Relaxed surfaces of SrNd2Al2O7 (I4/mmm)

Miller indices refer to the conventional cell with roughly a = 3.7 Å, c = 20.0 Å. A slab's termination, or an adsorbate's site, needn't be the most stable one. Unless it was free, the lattice is the bulk crystal's, which may come from another functional.

A (001) slab with H added as an adsorbate (8 Al, 1 H, 8 Nd, 28 O and 4 Sr atoms, net moment 0.9 μB), relaxed in r2SCAN with the first 28 atoms held:
49
Lattice="7.4508 0 0 0 7.4508 0 0 0 23.6733" pbc="T T F"
O 0 0 6.585
O 3.725 0 6.585
O 0 3.725 6.585
O 3.725 3.725 6.585
Nd 1.863 1.863 6.96
Nd 5.588 1.863 6.96
Nd 1.863 5.588 6.96
Nd 5.588 5.588 6.96
O 1.863 0 8.549
O 5.588 0 8.549
O 0 1.863 8.549
O 3.725 1.863 8.549
O 1.863 3.725 8.549
O 5.588 3.725 8.549
O 0 5.588 8.549
O 3.725 5.588 8.549
Al 0 0 8.712
Al 3.725 0 8.712
Al 0 3.725 8.712
Al 3.725 3.725 8.712
O 0 0 10.587
O 3.725 0 10.587
Sr 1.863 1.863 10.587
Sr 5.588 1.863 10.587
O 0 3.725 10.587
O 3.725 3.725 10.587
Sr 1.863 5.588 10.587
Sr 5.588 5.588 10.587
Al 0.001 0 12.361
Al 3.724 3.726 12.438
Al 3.727 0 12.505
Al 7.448 3.726 12.508
O 3.726 1.864 12.605
O 1.861 3.726 12.609
O 5.586 3.726 12.604
O 3.726 5.588 12.605
O 1.819 0 12.711
O 5.63 0 12.66
O 7.45 1.822 12.689
O 7.45 5.63 12.689
Nd 5.544 1.89 14.238
Nd 5.545 5.562 14.238
Nd 1.901 1.909 14.256
Nd 1.901 5.543 14.256
O 3.763 0.001 14.5
O 3.717 3.725 14.536
O 7.446 3.725 14.516
O 7.273 0.001 14.91
H 0.086 0 15.851

A (001) slab (8 Al, 8 Nd, 28 O and 4 Sr atoms), relaxed in r2SCAN with the first 28 atoms held:
48
Lattice="7.4508 0 0 0 7.4508 0 0 0 23.6733" pbc="T T F"
O 0 0 6.585
O 3.725 0 6.585
O 0 3.725 6.585
O 3.725 3.725 6.585
Nd 1.863 1.863 6.96
Nd 5.588 1.863 6.96
Nd 1.863 5.588 6.96
Nd 5.588 5.588 6.96
O 1.863 0 8.549
O 5.588 0 8.549
O 0 1.863 8.549
O 3.725 1.863 8.549
O 1.863 3.725 8.549
O 5.588 3.725 8.549
O 0 5.588 8.549
O 3.725 5.588 8.549
Al 0 0 8.712
Al 3.725 0 8.712
Al 0 3.725 8.712
Al 3.725 3.725 8.712
O 0 0 10.587
O 3.725 0 10.587
Sr 1.863 1.863 10.587
Sr 5.588 1.863 10.587
O 0 3.725 10.587
O 3.725 3.725 10.587
Sr 1.863 5.588 10.587
Sr 5.588 5.588 10.587
Al 0 0 12.463
Al 3.726 0 12.463
Al 0.001 3.726 12.463
Al 3.726 3.726 12.463
O 1.863 0 12.622
O 5.588 0 12.628
O 0.001 1.863 12.625
O 3.726 1.863 12.625
O 1.863 3.726 12.628
O 5.589 3.726 12.623
O 0.001 5.588 12.625
O 3.726 5.588 12.626
Nd 1.864 1.859 14.212
Nd 5.589 1.866 14.212
Nd 1.863 5.592 14.212
Nd 5.589 5.585 14.212
O 0.008 0.001 14.585
O 3.719 0.001 14.586
O 3.734 3.725 14.586
O 7.444 3.725 14.586

A (001) slab (8 Al, 8 Nd, 28 O and 4 Sr atoms), relaxed in HSE06+D4 with the first 28 atoms held:
48
Lattice="7.4508 0 0 0 7.4508 0 0 0 23.6733" pbc="T T F"
O 0 0 6.585
O 3.725 0 6.585
O 0 3.725 6.585
O 3.725 3.725 6.585
Nd 1.863 1.863 6.96
Nd 5.588 1.863 6.96
Nd 1.863 5.588 6.96
Nd 5.588 5.588 6.96
O 1.863 0 8.549
O 5.588 0 8.549
O 0 1.863 8.549
O 3.725 1.863 8.549
O 1.863 3.725 8.549
O 5.588 3.725 8.549
O 0 5.588 8.549
O 3.725 5.588 8.549
Al 0 0 8.712
Al 3.725 0 8.712
Al 0 3.725 8.712
Al 3.725 3.725 8.712
O 0 0 10.587
O 3.725 0 10.587
Sr 1.863 1.863 10.587
Sr 5.588 1.863 10.587
O 0 3.725 10.587
O 3.725 3.725 10.587
Sr 1.863 5.588 10.587
Sr 5.588 5.588 10.587
Al 0 0 12.446
Al 3.725 0 12.446
Al 0 3.725 12.446
Al 3.725 3.725 12.446
O 1.863 0 12.602
O 5.588 0 12.602
O 0 1.863 12.602
O 3.725 1.863 12.602
O 1.863 3.725 12.602
O 5.588 3.725 12.602
O 0 5.588 12.602
O 3.725 5.588 12.602
Nd 1.863 1.863 14.163
Nd 5.588 1.863 14.163
Nd 1.863 5.588 14.163
Nd 5.588 5.588 14.163
O 0 0 14.544
O 3.725 0 14.544
O 0 3.725 14.544
O 3.725 3.725 14.544

A (001) slab with H added as an adsorbate (8 Al, 1 H, 8 Nd, 28 O and 4 Sr atoms, net moment 1 μB), relaxed in HSE06+D4 with the first 28 atoms held:
49
Lattice="7.4508 0 0 0 7.4508 0 0 0 23.6733" pbc="T T F"
O 0 0 6.585
O 3.725 0 6.585
O 0 3.725 6.585
O 3.725 3.725 6.585
Nd 1.863 1.863 6.96
Nd 5.588 1.863 6.96
Nd 1.863 5.588 6.96
Nd 5.588 5.588 6.96
O 1.863 0 8.549
O 5.588 0 8.549
O 0 1.863 8.549
O 3.725 1.863 8.549
O 1.863 3.725 8.549
O 5.588 3.725 8.549
O 0 5.588 8.549
O 3.725 5.588 8.549
Al 0 0 8.712
Al 3.725 0 8.712
Al 0 3.725 8.712
Al 3.725 3.725 8.712
O 0 0 10.587
O 3.725 0 10.587
Sr 1.863 1.863 10.587
Sr 5.588 1.863 10.587
O 0 3.725 10.587
O 3.725 3.725 10.587
Sr 1.863 5.588 10.587
Sr 5.588 5.588 10.587
Al 0 0 12.354
Al 3.723 3.725 12.42
Al 3.729 0 12.482
Al -0.001 3.725 12.49
O 5.629 0 12.619
O 3.724 1.864 12.581
O 1.861 3.725 12.58
O 5.587 3.725 12.586
O 3.724 5.587 12.581
O 1.816 0 12.706
O 0.003 1.821 12.673
O 0.003 5.63 12.673
Nd 1.909 1.914 14.21
Nd 5.542 1.88 14.187
Nd 1.909 5.537 14.21
Nd 5.542 5.57 14.187
O 3.784 0 14.457
O 0.01 3.725 14.49
O 3.706 3.725 14.505
O 7.163 0 14.863
H 0.092 0 15.762

A (001) slab with H added as an adsorbate (8 Al, 1 H, 8 Nd, 28 O and 4 Sr atoms), relaxed in HSE06+D4 with the first 28 atoms held:
49
Lattice="7.4508 0 0 0 7.4508 0 0 0 23.6733" pbc="T T F"
O 0 0 6.585
O 3.725 0 6.585
O 0 3.725 6.585
O 3.725 3.725 6.585
Nd 1.863 1.863 6.96
Nd 5.588 1.863 6.96
Nd 1.863 5.588 6.96
Nd 5.588 5.588 6.96
O 1.863 0 8.549
O 5.588 0 8.549
O 0 1.863 8.549
O 3.725 1.863 8.549
O 1.863 3.725 8.549
O 5.588 3.725 8.549
O 0 5.588 8.549
O 3.725 5.588 8.549
Al 0 0 8.712
Al 3.725 0 8.712
Al 0 3.725 8.712
Al 3.725 3.725 8.712
O 0 0 10.587
O 3.725 0 10.587
Sr 1.863 1.863 10.587
Sr 5.588 1.863 10.587
O 0 3.725 10.587
O 3.725 3.725 10.587
Sr 1.863 5.588 10.587
Sr 5.588 5.588 10.587
Al 0.001 0 12.339
Al 3.727 3.725 12.42
Al 3.725 0 12.486
Al 7.446 3.725 12.486
O 3.724 1.86 12.588
O 1.861 3.725 12.588
O 5.587 3.725 12.588
O 3.724 5.591 12.588
O 1.814 0 12.698
O 5.634 0 12.664
O 7.449 1.814 12.679
O 7.449 5.636 12.679
Nd 1.902 1.918 14.204
Nd 5.544 1.895 14.199
Nd 1.902 5.533 14.204
Nd 5.544 5.556 14.199
O 3.749 0 14.48
O 0.002 3.726 14.468
O 3.717 3.725 14.487
O 7.33 0 14.937
H 7.443 0 15.898
